Relaxed structures from a DFT study of an adlayer of CH2CHCH2 on Si-terminated CoSi2(111)

They can include metastable forms and reference structures, such as a clean host or a free molecule. Learned potentials proposed many of the starting structures, and made any amorphous part.

A slab (C3Co36H5Si72), relaxed in rev-vdW-DF2 with the first 54 atoms held:
116
Lattice="11.3475 0 0 -5.6737 9.8272 0 0 0 30" pbc="T T F"
Si 0 2.184 6
Si 3.783 2.184 6
Si 7.565 2.184 6
Si -1.891 5.46 6
Si 1.891 5.46 6
Si 5.674 5.46 6
Si -3.782 8.735 6
Si 0 8.735 6
Si 3.783 8.735 6
Co 1.891 1.092 6.772
Co 5.674 1.092 6.772
Co 9.456 1.092 6.772
Co 0 4.368 6.772
Co 3.783 4.368 6.772
Co 7.565 4.368 6.772
Co -1.891 7.643 6.772
Co 1.891 7.643 6.772
Co 5.674 7.643 6.772
Si 0 0 7.544
Si 3.783 0 7.544
Si 7.565 0 7.544
Si -1.891 3.276 7.544
Si 1.891 3.276 7.544
Si 5.674 3.276 7.544
Si -3.783 6.552 7.544
Si 0 6.552 7.544
Si 3.783 6.552 7.544
Si 1.891 1.092 9.088
Si 5.674 1.092 9.088
Si 9.456 1.092 9.088
Si 0 4.368 9.088
Si 3.783 4.368 9.088
Si 7.565 4.368 9.088
Si -1.891 7.643 9.088
Si 1.891 7.643 9.088
Si 5.674 7.643 9.088
Co 0 0 9.861
Co 3.783 0 9.861
Co 7.565 0 9.861
Co -1.891 3.276 9.861
Co 1.891 3.276 9.861
Co 5.674 3.276 9.861
Co -3.783 6.552 9.861
Co 0 6.552 9.861
Co 3.783 6.552 9.861
Si 0 2.184 10.633
Si 3.783 2.184 10.633
Si 7.565 2.184 10.633
Si -1.891 5.46 10.633
Si 1.891 5.46 10.633
Si 5.674 5.46 10.633
Si -3.782 8.735 10.633
Si 0 8.735 10.633
Si 3.783 8.735 10.633
Si 1.893 3.249 12.196
Si -1.864 3.255 12.188
Si 5.717 3.25 12.191
Si -3.764 6.536 12.182
Si 0.026 6.538 12.184
Si 3.805 6.567 12.196
Si -5.658 9.815 12.176
Si -1.871 9.817 12.183
Si 1.919 9.814 12.19
Co 3.812 2.175 12.926
Co -1.869 5.448 12.925
Co 1.915 5.448 12.93
Co 5.691 5.441 12.915
Co -3.766 8.721 12.929
Co 0.017 8.723 12.929
Co -0.006 2.152 12.998
Co 7.609 2.156 12.961
Co 3.8 8.76 12.996
Si 1.913 1.076 13.673
Si 5.694 1.08 13.704
Si 0.014 4.359 13.694
Si 3.799 4.36 13.695
Si 7.583 4.358 13.69
Si -1.877 7.633 13.69
Si 1.906 7.634 13.706
Si 5.691 7.632 13.68
Si 9.469 1.085 13.832
Si 3.814 2.186 15.231
Si 1.897 5.446 15.243
Si 5.687 5.443 15.22
Si -1.88 5.493 15.221
Si -3.747 8.716 15.233
Si -0.007 8.72 15.225
Si -0.011 2.141 15.333
Si 7.59 2.177 15.267
Si 3.807 8.776 15.332
Co 1.932 1.092 15.946
Co 5.694 1.107 16.014
Co -0.006 4.358 15.987
Co 3.796 4.363 16.002
Co 7.581 4.366 15.986
Co -1.877 7.646 16.007
Co 1.901 7.626 16.003
Co 5.691 7.622 15.955
Co 9.435 1.097 16.357
Si 1.904 3.283 16.646
Si -1.901 3.352 16.642
Si 1.785 9.753 16.642
Si 3.804 0.007 16.664
Si 5.681 3.298 16.681
Si -3.776 6.543 16.663
Si 0.006 6.541 16.68
Si 3.799 6.539 16.65
Si -5.545 9.748 16.733
C 9.33 1.942 18.333
C 9.75 0.558 18.37
C 11.173 0.16 18.608
H 8.298 2.143 18.646
H 3.328 9.644 18.678
H -1.287 2.632 18.789
H 0.451 0.966 19.013
H 5.618 9.067 19.19

A slab (C3Co36H5Si72), relaxed in rev-vdW-DF2 with the first 54 atoms held:
116
Lattice="11.3475 0 0 -5.6737 9.8272 0 0 0 30" pbc="T T F"
Si 0 2.184 6
Si 3.783 2.184 6
Si 7.565 2.184 6
Si -1.891 5.46 6
Si 1.891 5.46 6
Si 5.674 5.46 6
Si -3.782 8.735 6
Si 0 8.735 6
Si 3.783 8.735 6
Co 1.891 1.092 6.772
Co 5.674 1.092 6.772
Co 9.456 1.092 6.772
Co 0 4.368 6.772
Co 3.783 4.368 6.772
Co 7.565 4.368 6.772
Co -1.891 7.643 6.772
Co 1.891 7.643 6.772
Co 5.674 7.643 6.772
Si 0 0 7.544
Si 3.783 0 7.544
Si 7.565 0 7.544
Si -1.891 3.276 7.544
Si 1.891 3.276 7.544
Si 5.674 3.276 7.544
Si -3.783 6.552 7.544
Si 0 6.552 7.544
Si 3.783 6.552 7.544
Si 1.891 1.092 9.088
Si 5.674 1.092 9.088
Si 9.456 1.092 9.088
Si 0 4.368 9.088
Si 3.783 4.368 9.088
Si 7.565 4.368 9.088
Si -1.891 7.643 9.088
Si 1.891 7.643 9.088
Si 5.674 7.643 9.088
Co 0 0 9.861
Co 3.783 0 9.861
Co 7.565 0 9.861
Co -1.891 3.276 9.861
Co 1.891 3.276 9.861
Co 5.674 3.276 9.861
Co -3.783 6.552 9.861
Co 0 6.552 9.861
Co 3.783 6.552 9.861
Si 0 2.184 10.633
Si 3.783 2.184 10.633
Si 7.565 2.184 10.633
Si -1.891 5.46 10.633
Si 1.891 5.46 10.633
Si 5.674 5.46 10.633
Si -3.782 8.735 10.633
Si 0 8.735 10.633
Si 3.783 8.735 10.633
Si -1.861 3.261 12.189
Si 1.921 3.26 12.189
Si 5.703 3.273 12.195
Si -3.762 6.539 12.177
Si 0.031 6.535 12.188
Si 3.818 6.539 12.178
Si -5.644 9.806 12.194
Si -1.868 9.805 12.19
Si 1.93 9.805 12.19
Co 0.026 2.172 12.941
Co 3.807 2.164 12.93
Co 7.595 2.165 12.931
Co -1.864 5.446 12.942
Co 1.918 5.444 12.946
Co 0.029 8.722 12.924
Co 5.699 5.455 12.981
Co -3.757 8.721 12.953
Co 3.812 8.72 12.956
Si 1.912 1.079 13.709
Si 5.695 1.08 13.69
Si 9.478 1.078 13.708
Si 0.021 4.358 13.701
Si 3.804 4.356 13.686
Si 7.587 4.357 13.682
Si -1.871 7.631 13.688
Si 1.915 7.63 13.688
Si 5.696 7.637 13.732
Si 0.022 2.195 15.241
Si 3.804 2.166 15.238
Si 7.586 2.166 15.238
Si 0.019 8.727 15.229
Si -1.861 5.448 15.259
Si 1.902 5.447 15.263
Si 5.694 5.519 15.328
Si -3.769 8.71 15.278
Si 3.808 8.71 15.283
Co 1.918 1.086 16.02
Co 5.692 1.078 15.993
Co 9.467 1.086 16.018
Co 3.799 4.35 15.966
Co 0.018 4.359 16.014
Co 7.585 4.35 15.961
Co -1.87 7.638 15.977
Co 1.904 7.638 15.976
Co 5.693 7.711 16.108
Si 0.014 0.075 16.633
Si 5.687 3.257 16.619
Si -1.889 3.272 16.666
Si 1.913 3.272 16.667
Si -3.723 6.517 16.742
Si 3.75 6.518 16.744
Si 0.012 6.561 16.657
Si -1.864 9.82 16.662
Si 1.89 9.822 16.664
C 5.685 7.515 18.246
C 4.368 6.806 18.539
C 6.985 6.776 18.535
H 5.698 8.51 18.714
H 6.84 5.816 19.052
H 4.487 5.86 19.088
H -3.647 7.389 19.104
H 3.657 7.45 19.077

A slab (C3Co36H5Si72), relaxed in rev-vdW-DF2 with the first 54 atoms held:
116
Lattice="11.3475 0 0 -5.6737 9.8272 0 0 0 30" pbc="T T F"
Si 0 2.184 6
Si 3.783 2.184 6
Si 7.565 2.184 6
Si -1.891 5.46 6
Si 1.891 5.46 6
Si 5.674 5.46 6
Si -3.782 8.735 6
Si 0 8.735 6
Si 3.783 8.735 6
Co 1.891 1.092 6.772
Co 5.674 1.092 6.772
Co 9.456 1.092 6.772
Co 0 4.368 6.772
Co 3.783 4.368 6.772
Co 7.565 4.368 6.772
Co -1.891 7.643 6.772
Co 1.891 7.643 6.772
Co 5.674 7.643 6.772
Si 0 0 7.544
Si 3.783 0 7.544
Si 7.565 0 7.544
Si -1.891 3.276 7.544
Si 1.891 3.276 7.544
Si 5.674 3.276 7.544
Si -3.783 6.552 7.544
Si 0 6.552 7.544
Si 3.783 6.552 7.544
Si 1.891 1.092 9.088
Si 5.674 1.092 9.088
Si 9.456 1.092 9.088
Si 0 4.368 9.088
Si 3.783 4.368 9.088
Si 7.565 4.368 9.088
Si -1.891 7.643 9.088
Si 1.891 7.643 9.088
Si 5.674 7.643 9.088
Co 0 0 9.861
Co 3.783 0 9.861
Co 7.565 0 9.861
Co -1.891 3.276 9.861
Co 1.891 3.276 9.861
Co 5.674 3.276 9.861
Co -3.783 6.552 9.861
Co 0 6.552 9.861
Co 3.783 6.552 9.861
Si 0 2.184 10.633
Si 3.783 2.184 10.633
Si 7.565 2.184 10.633
Si -1.891 5.46 10.633
Si 1.891 5.46 10.633
Si 5.674 5.46 10.633
Si -3.782 8.735 10.633
Si 0 8.735 10.633
Si 3.783 8.735 10.633
Si -1.858 3.257 12.192
Si 1.927 3.259 12.191
Si 5.711 3.259 12.187
Si -3.753 6.528 12.193
Si 0.034 6.532 12.193
Si 3.816 6.533 12.194
Si -5.642 9.807 12.178
Si -1.856 9.807 12.192
Si 1.926 9.805 12.193
Co 0.03 2.17 12.949
Co 3.824 2.173 12.926
Co 7.591 2.168 12.929
Co -1.863 5.443 12.943
Co 1.923 5.444 12.948
Co 5.699 5.435 12.935
Co -3.751 8.711 12.942
Co 0.032 8.715 12.947
Co 3.812 8.716 12.953
Si 1.921 1.077 13.66
Si 5.7 1.078 13.707
Si 9.479 1.079 13.685
Si 0.024 4.355 13.704
Si 3.805 4.352 13.719
Si 7.588 4.353 13.709
Si -1.867 7.628 13.711
Si 1.917 7.63 13.717
Si 5.698 7.626 13.694
Si 3.824 2.179 15.236
Si 7.578 2.178 15.242
Si 5.69 5.431 15.247
Si 0.028 2.159 15.286
Si -1.874 5.447 15.259
Si 1.92 5.445 15.267
Si -3.768 8.718 15.273
Si 0.026 8.723 15.265
Si 3.819 8.728 15.288
Co 1.939 1.081 15.919
Co 5.699 1.085 16.014
Co 9.467 1.09 15.964
Co 3.8 4.346 16.034
Co 0.022 4.361 16.002
Co 7.577 4.354 16.014
Co -1.87 7.63 16.017
Co 1.915 7.632 16.024
Co 5.694 7.613 15.977
Si 3.799 0.001 16.656
Si 7.584 0.002 16.671
Si 1.9 3.238 16.682
Si -1.882 3.268 16.657
Si 5.69 3.264 16.707
Si -3.773 6.537 16.677
Si 0.014 6.542 16.682
Si 3.807 6.536 16.678
Si 0.032 -0.001 16.751
C 0.111 0.061 18.703
H 4.93 9.28 19.04
H -4.625 9.375 18.971
C 0.054 1.45 19.21
H -0.944 1.897 19.278
H 2.14 1.801 19.469
C 1.126 2.207 19.51
H 1.014 3.23 19.872

A slab (C3Co36H5Si72), relaxed in rev-vdW-DF2 with the first 54 atoms held:
116
Lattice="11.3475 0 0 -5.6737 9.8272 0 0 0 30" pbc="T T F"
Si 0 2.184 6
Si 3.783 2.184 6
Si 7.565 2.184 6
Si -1.891 5.46 6
Si 1.891 5.46 6
Si 5.674 5.46 6
Si -3.782 8.735 6
Si 0 8.735 6
Si 3.783 8.735 6
Co 1.891 1.092 6.772
Co 5.674 1.092 6.772
Co 9.456 1.092 6.772
Co 0 4.368 6.772
Co 3.783 4.368 6.772
Co 7.565 4.368 6.772
Co -1.891 7.643 6.772
Co 1.891 7.643 6.772
Co 5.674 7.643 6.772
Si 0 0 7.544
Si 3.783 0 7.544
Si 7.565 0 7.544
Si -1.891 3.276 7.544
Si 1.891 3.276 7.544
Si 5.674 3.276 7.544
Si -3.783 6.552 7.544
Si 0 6.552 7.544
Si 3.783 6.552 7.544
Si 1.891 1.092 9.088
Si 5.674 1.092 9.088
Si 9.456 1.092 9.088
Si 0 4.368 9.088
Si 3.783 4.368 9.088
Si 7.565 4.368 9.088
Si -1.891 7.643 9.088
Si 1.891 7.643 9.088
Si 5.674 7.643 9.088
Co 0 0 9.861
Co 3.783 0 9.861
Co 7.565 0 9.861
Co -1.891 3.276 9.861
Co 1.891 3.276 9.861
Co 5.674 3.276 9.861
Co -3.783 6.552 9.861
Co 0 6.552 9.861
Co 3.783 6.552 9.861
Si 0 2.184 10.633
Si 3.783 2.184 10.633
Si 7.565 2.184 10.633
Si -1.891 5.46 10.633
Si 1.891 5.46 10.633
Si 5.674 5.46 10.633
Si -3.782 8.735 10.633
Si 0 8.735 10.633
Si 3.783 8.735 10.633
Si -1.866 3.269 12.19
Si 1.917 3.265 12.178
Si 5.708 3.259 12.191
Si -3.742 6.52 12.191
Si 0.032 6.533 12.196
Si 3.812 6.53 12.194
Si -5.65 9.802 12.188
Si -1.859 9.801 12.179
Si 1.917 9.807 12.195
Co 0.011 2.176 12.927
Co 3.814 2.17 12.944
Co 7.596 2.171 12.937
Co -1.856 5.447 12.949
Co 5.708 5.444 12.937
Co -3.756 8.695 12.93
Co 1.917 5.443 12.955
Co 0.025 8.717 12.956
Co 3.803 8.715 12.951
Si 1.909 1.075 13.595
Si 5.698 1.079 13.688
Si 9.475 1.08 13.709
Si 0.027 4.353 13.727
Si 3.807 4.354 13.688
Si 7.594 4.357 13.715
Si -1.866 7.632 13.729
Si 1.91 7.627 13.72
Si 5.694 7.625 13.711
Si 0.001 2.189 15.248
Si 7.596 2.179 15.249
Si -3.753 8.689 15.25
Si 3.793 2.161 15.282
Si 1.914 5.442 15.284
Si 5.711 5.445 15.25
Si -1.847 5.456 15.266
Si 0.021 8.721 15.285
Si 3.803 8.717 15.269
Co 1.867 1.051 15.818
Co 5.698 1.082 15.975
Co 9.472 1.086 16.018
Co 0.043 4.347 16.044
Co 3.809 4.356 15.973
Co 7.608 4.365 16.02
Co -1.865 7.648 16.046
Co 1.913 7.63 16.028
Co 5.698 7.619 16.023
Si 5.704 3.273 16.636
Si -5.657 9.816 16.62
Si 7.575 0.005 16.674
Si 3.743 0.052 16.742
Si 1.937 3.185 16.743
Si -1.868 3.269 16.704
Si -3.759 6.543 16.703
Si 0.012 6.537 16.708
Si 3.805 6.528 16.677
C 3.412 0.484 18.775
C 2.144 2.677 18.771
C 3.32 1.894 18.936
H 1.188 2.169 18.951
H 4.264 2.44 19.049
H -3.178 9.735 18.954
H 4.306 0.025 19.216
H 2.191 3.68 19.215

A slab (C6Co36H10Si72), relaxed in rev-vdW-DF2 with the first 54 atoms held:
124
Lattice="11.3475 0 0 -5.6737 9.8272 0 0 0 30" pbc="T T F"
Si 0 2.184 6
Si 3.783 2.184 6
Si 7.565 2.184 6
Si -1.891 5.46 6
Si 1.891 5.46 6
Si 5.674 5.46 6
Si -3.782 8.735 6
Si 0 8.735 6
Si 3.783 8.735 6
Co 1.891 1.092 6.772
Co 5.674 1.092 6.772
Co 9.456 1.092 6.772
Co 0 4.368 6.772
Co 3.783 4.368 6.772
Co 7.565 4.368 6.772
Co -1.891 7.643 6.772
Co 1.891 7.643 6.772
Co 5.674 7.643 6.772
Si 0 0 7.544
Si 3.783 0 7.544
Si 7.565 0 7.544
Si -1.891 3.276 7.544
Si 1.891 3.276 7.544
Si 5.674 3.276 7.544
Si -3.783 6.552 7.544
Si 0 6.552 7.544
Si 3.783 6.552 7.544
Si 1.891 1.092 9.088
Si 5.674 1.092 9.088
Si 9.456 1.092 9.088
Si 0 4.368 9.088
Si 3.783 4.368 9.088
Si 7.565 4.368 9.088
Si -1.891 7.643 9.088
Si 1.891 7.643 9.088
Si 5.674 7.643 9.088
Co 0 0 9.861
Co 3.783 0 9.861
Co 7.565 0 9.861
Co -1.891 3.276 9.861
Co 1.891 3.276 9.861
Co 5.674 3.276 9.861
Co -3.783 6.552 9.861
Co 0 6.552 9.861
Co 3.783 6.552 9.861
Si 0 2.184 10.633
Si 3.783 2.184 10.633
Si 7.565 2.184 10.633
Si -1.891 5.46 10.633
Si 1.891 5.46 10.633
Si 5.674 5.46 10.633
Si -3.782 8.735 10.633
Si 0 8.735 10.633
Si 3.783 8.735 10.633
Si 3.805 0.016 12.191
Si -1.874 3.257 12.168
Si 1.911 3.259 12.188
Si 5.7 3.259 12.175
Si 0.045 6.526 12.186
Si 3.807 6.54 12.185
Si 7.568 6.528 12.191
Si -5.654 9.819 12.187
Si 1.916 9.823 12.168
Co 0.016 2.172 12.941
Co 1.937 5.429 12.95
Co -1.861 5.455 12.927
Co -3.757 8.724 12.926
Co 0.017 8.717 12.919
Co 3.802 8.727 12.937
Co 3.799 2.209 12.994
Co 7.589 2.168 12.981
Co 5.666 5.433 12.992
Si 7.59 4.356 13.633
Si 1.903 1.086 13.702
Si 5.692 1.078 13.651
Si 9.473 1.081 13.715
Si 0.014 4.357 13.684
Si -1.875 7.638 13.686
Si 1.907 7.638 13.668
Si 5.684 7.638 13.691
Si 3.791 4.363 13.811
Si -0.032 2.175 15.245
Si -1.867 5.476 15.236
Si 1.91 5.455 15.244
Si -3.768 8.719 15.223
Si -0.002 8.72 15.227
Si 3.773 8.793 15.246
Si 7.651 2.136 15.317
Si 3.795 2.236 15.323
Si 5.639 5.428 15.321
Co 5.673 1.079 15.905
Co 7.584 4.386 15.877
Co 1.896 7.645 15.95
Co 1.9 1.087 16.004
Co 0.009 4.387 15.981
Co -1.887 7.644 16.004
Co 5.655 7.633 15.988
Co 9.528 1.069 16.106
Co 3.745 4.38 16.344
Si 3.797 0 16.625
Si 1.777 3.221 16.616
Si -3.784 6.556 16.619
Si 0.012 6.57 16.65
Si 3.753 6.628 16.622
Si -5.604 9.781 16.625
Si 5.788 3.21 16.689
Si -1.894 3.346 16.722
Si 1.841 9.804 16.733
C 9.331 1.216 18.228
C 4.067 3.836 18.34
C 3.643 5.22 18.316
C 8.096 0.372 18.524
C 9.264 2.714 18.52
C 5.497 3.442 18.564
H 2.614 5.417 18.638
H 10.223 0.782 18.703
H 3.327 3.092 18.655
H 4.377 5.909 18.769
H 8.311 3.029 18.971
H 6.114 4.252 18.977
H 2.68 9.252 19.021
H 7.333 0.893 19.124
H 5.614 2.526 19.156
H -1.254 3.064 19.152

A slab (C6Co36H10Si72), relaxed in rev-vdW-DF2 with the first 54 atoms held:
124
Lattice="11.3475 0 0 -5.6737 9.8272 0 0 0 30" pbc="T T F"
Si 0 2.184 6
Si 3.783 2.184 6
Si 7.565 2.184 6
Si -1.891 5.46 6
Si 1.891 5.46 6
Si 5.674 5.46 6
Si -3.782 8.735 6
Si 0 8.735 6
Si 3.783 8.735 6
Co 1.891 1.092 6.772
Co 5.674 1.092 6.772
Co 9.456 1.092 6.772
Co 0 4.368 6.772
Co 3.783 4.368 6.772
Co 7.565 4.368 6.772
Co -1.891 7.643 6.772
Co 1.891 7.643 6.772
Co 5.674 7.643 6.772
Si 0 0 7.544
Si 3.783 0 7.544
Si 7.565 0 7.544
Si -1.891 3.276 7.544
Si 1.891 3.276 7.544
Si 5.674 3.276 7.544
Si -3.783 6.552 7.544
Si 0 6.552 7.544
Si 3.783 6.552 7.544
Si 1.891 1.092 9.088
Si 5.674 1.092 9.088
Si 9.456 1.092 9.088
Si 0 4.368 9.088
Si 3.783 4.368 9.088
Si 7.565 4.368 9.088
Si -1.891 7.643 9.088
Si 1.891 7.643 9.088
Si 5.674 7.643 9.088
Co 0 0 9.861
Co 3.783 0 9.861
Co 7.565 0 9.861
Co -1.891 3.276 9.861
Co 1.891 3.276 9.861
Co 5.674 3.276 9.861
Co -3.783 6.552 9.861
Co 0 6.552 9.861
Co 3.783 6.552 9.861
Si 0 2.184 10.633
Si 3.783 2.184 10.633
Si 7.565 2.184 10.633
Si -1.891 5.46 10.633
Si 1.891 5.46 10.633
Si 5.674 5.46 10.633
Si -3.782 8.735 10.633
Si 0 8.735 10.633
Si 3.783 8.735 10.633
Si 3.79 0.021 12.193
Si -1.876 3.298 12.183
Si 1.905 3.27 12.183
Si 5.682 3.27 12.163
Si 0.026 6.535 12.185
Si 3.802 6.539 12.177
Si 7.562 6.542 12.181
Si -5.636 9.811 12.19
Si 1.876 9.802 12.18
Co 0.008 2.18 12.92
Co 7.576 2.164 12.911
Co 1.924 5.442 12.948
Co -0.023 8.711 12.944
Co 3.79 8.733 12.904
Co 3.791 2.217 12.981
Co 5.664 5.436 12.995
Co -1.875 5.496 12.984
Co -3.74 8.719 12.989
Si 7.575 4.352 13.619
Si 1.899 1.094 13.704
Si 5.68 1.089 13.671
Si 9.466 1.086 13.675
Si 0.011 4.367 13.694
Si 1.897 7.641 13.676
Si 5.676 7.641 13.663
Si 3.785 4.37 13.791
Si -1.884 7.648 13.817
Si -0.015 2.186 15.212
Si 7.592 2.158 15.205
Si 1.945 5.439 15.239
Si -0.006 8.725 15.241
Si 3.781 8.777 15.19
Si 3.797 2.262 15.294
Si 5.622 5.411 15.321
Si -1.888 5.518 15.31
Si -3.755 8.696 15.322
Co 7.588 4.355 15.86
Co 5.646 7.643 15.93
Co 1.884 1.09 15.999
Co 5.691 1.079 15.951
Co 9.461 1.1 15.998
Co 0.01 4.41 15.993
Co 1.9 7.646 15.97
Co 3.755 4.372 16.348
Co -1.867 7.673 16.358
Si 3.795 0.131 16.598
Si 1.765 3.218 16.642
Si -1.879 3.284 16.616
Si 0.082 6.557 16.64
Si 3.766 6.638 16.632
Si 5.657 9.816 16.649
Si 5.806 3.205 16.712
Si 7.444 6.491 16.709
Si 1.905 9.822 16.65
C 3.641 5.203 18.322
C -1.099 7.364 18.328
C -2.518 7.647 18.349
C 4.109 3.834 18.353
H 3.389 3.06 18.642
C 5.548 3.491 18.585
H 2.602 5.374 18.627
C -3.54 6.574 18.585
H -0.431 8.175 18.642
H -2.827 8.657 18.644
H 4.343 5.916 18.789
H -0.843 6.393 18.789
H 6.144 4.333 18.961
H -3.108 5.638 18.969
H 5.709 2.591 19.19
H 6.959 6.9 19.2

A slab (C6Co36H10Si72), relaxed in rev-vdW-DF2 with the first 54 atoms held:
124
Lattice="11.3475 0 0 -5.6737 9.8272 0 0 0 30" pbc="T T F"
Si 0 2.184 6
Si 3.783 2.184 6
Si 7.565 2.184 6
Si -1.891 5.46 6
Si 1.891 5.46 6
Si 5.674 5.46 6
Si -3.782 8.735 6
Si 0 8.735 6
Si 3.783 8.735 6
Co 1.891 1.092 6.772
Co 5.674 1.092 6.772
Co 9.456 1.092 6.772
Co 0 4.368 6.772
Co 3.783 4.368 6.772
Co 7.565 4.368 6.772
Co -1.891 7.643 6.772
Co 1.891 7.643 6.772
Co 5.674 7.643 6.772
Si 0 0 7.544
Si 3.783 0 7.544
Si 7.565 0 7.544
Si -1.891 3.276 7.544
Si 1.891 3.276 7.544
Si 5.674 3.276 7.544
Si -3.783 6.552 7.544
Si 0 6.552 7.544
Si 3.783 6.552 7.544
Si 1.891 1.092 9.088
Si 5.674 1.092 9.088
Si 9.456 1.092 9.088
Si 0 4.368 9.088
Si 3.783 4.368 9.088
Si 7.565 4.368 9.088
Si -1.891 7.643 9.088
Si 1.891 7.643 9.088
Si 5.674 7.643 9.088
Co 0 0 9.861
Co 3.783 0 9.861
Co 7.565 0 9.861
Co -1.891 3.276 9.861
Co 1.891 3.276 9.861
Co 5.674 3.276 9.861
Co -3.783 6.552 9.861
Co 0 6.552 9.861
Co 3.783 6.552 9.861
Si 0 2.184 10.633
Si 3.783 2.184 10.633
Si 7.565 2.184 10.633
Si -1.891 5.46 10.633
Si 1.891 5.46 10.633
Si 5.674 5.46 10.633
Si -3.782 8.735 10.633
Si 0 8.735 10.633
Si 3.783 8.735 10.633
Si 3.794 0.022 12.19
Si -1.882 3.263 12.165
Si 1.884 3.255 12.193
Si 5.696 3.254 12.179
Si 0.038 6.527 12.181
Si 7.553 6.529 12.183
Si 3.798 6.563 12.184
Si -5.665 9.823 12.179
Si 1.901 9.825 12.179
Co -1.871 5.454 12.915
Co -3.769 8.726 12.913
Co 0.007 8.717 12.906
Co -0.021 2.16 12.979
Co 3.79 2.213 12.987
Co 7.598 2.162 12.992
Co 1.936 5.438 12.951
Co 5.649 5.433 12.975
Co 3.788 8.757 12.95
Si 7.579 4.365 13.625
Si 1.892 1.085 13.695
Si 5.681 1.081 13.67
Si 0.009 4.364 13.67
Si -1.886 7.641 13.675
Si 1.897 7.64 13.687
Si 5.677 7.642 13.678
Si 9.459 1.086 13.793
Si 3.787 4.362 13.816
Si -1.875 5.497 15.21
Si 1.917 5.466 15.248
Si -3.758 8.714 15.206
Si -0.019 8.717 15.192
Si 3.78 8.792 15.241
Si -0.071 2.172 15.291
Si 3.783 2.231 15.32
Si 7.639 2.158 15.32
Si 5.634 5.434 15.303
Co 5.663 1.083 15.936
Co 0.019 4.407 15.949
Co 7.579 4.392 15.867
Co 1.873 1.079 15.987
Co -1.885 7.65 16
Co 1.905 7.646 15.991
Co 5.658 7.647 15.965
Co 9.448 1.066 16.35
Co 3.749 4.383 16.353
Si 3.778 0.002 16.646
Si 1.773 3.217 16.608
Si -3.79 6.566 16.616
Si 3.776 6.631 16.638
Si -5.621 9.77 16.637
Si 1.766 9.77 16.619
Si 5.785 3.217 16.699
Si -1.893 3.434 16.713
Si 0.003 6.576 16.661
C 10.11 0.586 18.33
C 4.078 3.829 18.348
C 3.638 5.207 18.327
C 9.069 1.587 18.351
C 9.368 3.038 18.583
H 3.346 3.071 18.649
C 5.514 3.457 18.577
H 2.603 5.398 18.635
H 8.072 1.255 18.669
H 4.139 9.408 18.655
H -0.287 0.922 18.777
H 4.361 5.902 18.791
H 6.118 4.284 18.978
H -1.012 3.216 19.073
H 8.569 3.578 19.106
H 5.648 2.546 19.171

A slab (C6Co36H10Si72), relaxed in rev-vdW-DF2 with the first 54 atoms held:
124
Lattice="11.3475 0 0 -5.6737 9.8272 0 0 0 30" pbc="T T F"
Si 0 2.184 6
Si 3.783 2.184 6
Si 7.565 2.184 6
Si -1.891 5.46 6
Si 1.891 5.46 6
Si 5.674 5.46 6
Si -3.782 8.735 6
Si 0 8.735 6
Si 3.783 8.735 6
Co 1.891 1.092 6.772
Co 5.674 1.092 6.772
Co 9.456 1.092 6.772
Co 0 4.368 6.772
Co 3.783 4.368 6.772
Co 7.565 4.368 6.772
Co -1.891 7.643 6.772
Co 1.891 7.643 6.772
Co 5.674 7.643 6.772
Si 0 0 7.544
Si 3.783 0 7.544
Si 7.565 0 7.544
Si -1.891 3.276 7.544
Si 1.891 3.276 7.544
Si 5.674 3.276 7.544
Si -3.783 6.552 7.544
Si 0 6.552 7.544
Si 3.783 6.552 7.544
Si 1.891 1.092 9.088
Si 5.674 1.092 9.088
Si 9.456 1.092 9.088
Si 0 4.368 9.088
Si 3.783 4.368 9.088
Si 7.565 4.368 9.088
Si -1.891 7.643 9.088
Si 1.891 7.643 9.088
Si 5.674 7.643 9.088
Co 0 0 9.861
Co 3.783 0 9.861
Co 7.565 0 9.861
Co -1.891 3.276 9.861
Co 1.891 3.276 9.861
Co 5.674 3.276 9.861
Co -3.783 6.552 9.861
Co 0 6.552 9.861
Co 3.783 6.552 9.861
Si 0 2.184 10.633
Si 3.783 2.184 10.633
Si 7.565 2.184 10.633
Si -1.891 5.46 10.633
Si 1.891 5.46 10.633
Si 5.674 5.46 10.633
Si -3.782 8.735 10.633
Si 0 8.735 10.633
Si 3.783 8.735 10.633
Si -1.865 3.271 12.178
Si 1.914 3.26 12.191
Si 5.714 3.26 12.186
Si -3.743 6.543 12.172
Si 0.018 6.546 12.173
Si 3.818 6.551 12.186
Si -5.641 9.816 12.177
Si -1.863 9.807 12.193
Si 1.921 9.814 12.192
Co 3.816 2.178 12.929
Co 5.701 5.447 12.929
Co 1.926 5.46 12.931
Co 3.812 8.73 12.939
Co 0.023 2.169 12.971
Co 7.591 2.17 12.954
Co -1.864 5.46 12.996
Co -3.754 8.723 12.963
Co 0.025 8.727 12.953
Si 0.026 4.365 13.636
Si 1.913 1.082 13.681
Si 5.694 1.085 13.708
Si 9.474 1.082 13.71
Si 3.805 4.363 13.681
Si 7.587 4.364 13.662
Si -1.872 7.642 13.735
Si 1.913 7.638 13.688
Si 5.698 7.635 13.661
Si 3.802 2.192 15.223
Si 1.928 5.457 15.24
Si 5.68 5.451 15.236
Si -0.046 2.127 15.31
Si 7.591 2.175 15.272
Si -1.878 5.53 15.342
Si -3.744 8.701 15.3
Si -0.009 8.701 15.264
Si 3.808 8.75 15.257
Co 0.028 4.354 15.882
Co 7.568 4.36 15.929
Co 5.682 7.634 15.933
Co 1.899 1.091 15.964
Co 5.683 1.091 16.027
Co 3.801 4.362 15.995
Co 1.907 7.632 15.985
Co 9.398 1.051 16.085
Co -1.86 7.707 16.12
Si 3.775 0.083 16.628
Si 1.9 3.274 16.587
Si 5.686 3.287 16.636
Si 3.799 6.553 16.625
Si 1.842 9.78 16.609
Si -1.88 3.32 16.681
Si 0.056 6.503 16.73
Si 7.526 6.524 16.725
Si -5.632 9.799 16.741
C 9.53 1.206 18.209
C -1.862 7.426 18.247
C 10.75 0.34 18.517
C 9.623 2.71 18.486
C -0.607 6.607 18.529
C -3.218 6.795 18.532
H 8.631 0.797 18.695
H -1.782 8.417 18.714
H -0.759 3.005 18.93
H -0.818 5.608 18.94
H -3.902 7.49 19.044
H 4.79 9.217 18.994
H 0.157 0.845 19.141
H 8.807 3.074 19.128
H -3.166 5.856 19.105
H 0.104 7.124 19.189
